Relaxed structures: CoTeBr

In CoTeBr, a fraction x of the Co atoms was replaced by Cr. Every composition used one cell of 12 atoms with 4 of these sites, and the atoms and the lattice relaxed.

CoTeBr (C2/m), relaxed in rVV10:
{"group": "C2/m", "cell": {"a": 13.241, "b": 3.674, "c": 6.589, "beta": 117.33}, "sites": [["Br", "4i", 0.1312, 0.5, 0.9666], ["Co", "4i", 0.2494, 0.5, 0.7511], ["Te", "4i", 0.1382, 0, 0.4741]]}

CrTeBr (P-1), spin-polarized, relaxed in rVV10:
{"group": "P-1", "cell": {"a": 3.82, "b": 6.777, "c": 7.301, "alpha": 116.61, "beta": 105.11, "gamma": 90.0}, "sites": [["Br", "2i", 0.3671, 0.033, 0.735], ["Cr", "2i", 0.2522, 0.2517, 0.5043], ["Te", "2i", 0.1281, 0.4592, 0.2553]]}
